Relaxed structures: Au(001) on SiO2(111) (α-cristobalite structure)

The metal film is strained to fit the substrate, and the learned potential PET-MAD placed it. DFT then relaxed the substrate's upper half and the film's two nearest planes, with the rest of the film rigid.

The substrate's slab alone (32 O and 16 Si atoms), relaxed in r2SCAN+rVV10:
48
Lattice="6.9253 0 0 -3.4627 7.5825 0 0 0 30.962" pbc="T T F"
O 4.514 3.784 5.529
O -0.775 6.009 5.5
Si -2.127 5.378 5.773
O 5.914 1.303 6.311
O 3.511 6.261 6.253
Si 4.87 2.553 6.587
O 3.436 1.875 6.882
Si 6.654 0.058 7.12
O 1.179 0.565 7.672
O 1.288 3.142 7.768
O -1.386 3.483 7.755
Si 2.195 1.812 7.913
O 2.214 7.22 8.347
Si 0.019 3.789 8.517
O 0.3 5.366 8.651
O 2.909 1.812 9.361
Si 1.39 6.3 9.413
O -0.203 3.077 9.959
O 2.387 5.367 10.265
O 0.516 7.231 10.412
Si 3.456 1.141 10.718
O 4.715 4.555 10.861
Si -1.303 3.244 11.119
O 4.715 1.932 11.377
Si 3.463 5.339 11.508
O 2.287 1.164 11.8
O -2.889 6.788 11.879
O -0.466 3.417 12.506
Si 1.492 0.171 12.78
O 2.614 4.766 12.754
O 0.463 1.091 13.596
O -0.937 6.953 13.717
Si 0.001 2.612 13.821
Si 2.068 4.79 14.292
O 1.197 3.441 14.521
O 5.65 2.414 14.792
O 1.221 6.073 14.797
O 3.479 4.674 15.104
Si -0.298 6.8 15.224
O 3.947 0.614 15.828
O -0.936 5.356 15.923
O 1.664 0.118 15.954
Si 5.032 1.751 16.117
Si 4.554 4.687 16.299
Si -3.082 7.342 16.724
O 4.636 3.155 16.928
O 6.205 0.872 16.973
O 3.793 5.852 17.315

The strained film alone (24 Au atoms), relaxed in r2SCAN+rVV10:
24
Lattice="6.9253 0 0 -3.4627 7.5825 0 0 0 30.962" pbc="T T F"
Au 4.948 0.48 19.512
Au 0.908 1.744 19.512
Au 3.793 3.008 19.512
Au -0.246 4.272 19.512
Au 2.639 5.535 19.512
Au -1.401 6.799 19.512
Au 2.929 1.114 21.448
Au 5.814 2.378 21.448
Au 1.775 3.641 21.448
Au 4.66 4.905 21.448
Au 0.62 6.169 21.448
Au 3.506 7.433 21.448
Au 4.952 0.487 23.412
Au 0.913 1.75 23.412
Au 3.798 3.014 23.412
Au -0.242 4.278 23.412
Au 2.644 5.542 23.412
Au -1.396 6.805 23.412
Au 2.933 1.118 25.462
Au 5.818 2.382 25.462
Au 1.778 3.646 25.462
Au 4.664 4.91 25.462
Au 0.624 6.173 25.462
Au 3.51 7.437 25.462
